Relaxed crystal structures

BaPd2As2 (P4/mmm), relaxed in r2SCAN:
{"group": "P4/mmm", "cell": {"a": 4.376, "c": 5.822}, "sites": [["Ba", "1a", 0, 0, 0], ["Pd", "2e", 0, 0.5, 0.5], ["As", "2h", 0.5, 0.5, 0.2729]]}

Pd5TlP (P4/mmm), relaxed in r2SCAN:
{"group": "P4/mmm", "cell": {"a": 3.964, "c": 7.068}, "sites": [["Pd", "1a", 0, 0, 0], ["Pd", "4i", 0, 0.5, 0.3034], ["Tl", "1c", 0.5, 0.5, 0], ["P", "1b", 0, 0, 0.5]]}

Pd2Sb (Cmc21), relaxed in r2SCAN:
{"group": "Cmc2_1", "cell": {"a": 3.459, "b": 17.542, "c": 6.958}, "sites": [["Pd", "4a", 0, 0.0384, 0], ["Pd", "4a", 0, 0.1752, 0.3969], ["Pd", "4a", 0, 0.3298, 0.5506], ["Pd", "4a", 0, 0.4135, 0.1772], ["Sb", "4a", 0, 0.2048, 0.7768], ["Sb", "4a", 0, 0.4426, 0.806]]}

Ca2Pd2In (C2/c), relaxed in r2SCAN:
{"group": "C2/c", "cell": {"a": 10.15, "b": 5.73, "c": 8.159, "beta": 104.76}, "sites": [["Ca", "8f", 0.1489, 0.1472, 0.1494], ["Pd", "8f", 0.1337, 0.362, 0.5028], ["In", "4e", 0, 0.652, 0.25]]}

TmPdZn (P-62m), relaxed in r2SCAN:
{"group": "P-62m", "cell": {"a": 7.178, "c": 3.777}, "sites": [["Tm", "3f", 0.4039, 0, 0], ["Pd", "1a", 0, 0, 0], ["Pd", "2d", "1/3", "2/3", 0.5], ["Zn", "3g", 0.7469, 0, 0.5]]}

CeMgPd (P-62m), relaxed in r2SCAN:
{"group": "P-62m", "cell": {"a": 7.712, "c": 4.069}, "sites": [["Ce", "3f", 0.4179, 0, 0], ["Mg", "3g", 0.7646, 0, 0.5], ["Pd", "1a", 0, 0, 0], ["Pd", "2d", "1/3", "2/3", 0.5]]}

Sm2Pd2In (P4/mbm), relaxed in r2SCAN:
{"group": "P4/mbm", "cell": {"a": 7.764, "c": 3.798}, "sites": [["Sm", "4g", 0.1756, 0.6756, 0], ["Pd", "4h", 0.3731, 0.8731, 0.5], ["In", "2b", 0, 0, 0.5]]}

Na2Pd2Sb (C2/c), relaxed in r2SCAN:
{"group": "C2/c", "cell": {"a": 9.655, "b": 5.798, "c": 8.07, "beta": 102.52}, "sites": [["Na", "8f", 0.1481, 0.1281, 0.1532], ["Pd", "8f", 0.1302, 0.3668, 0.5001], ["Sb", "4e", 0, 0.6236, 0.25]]}
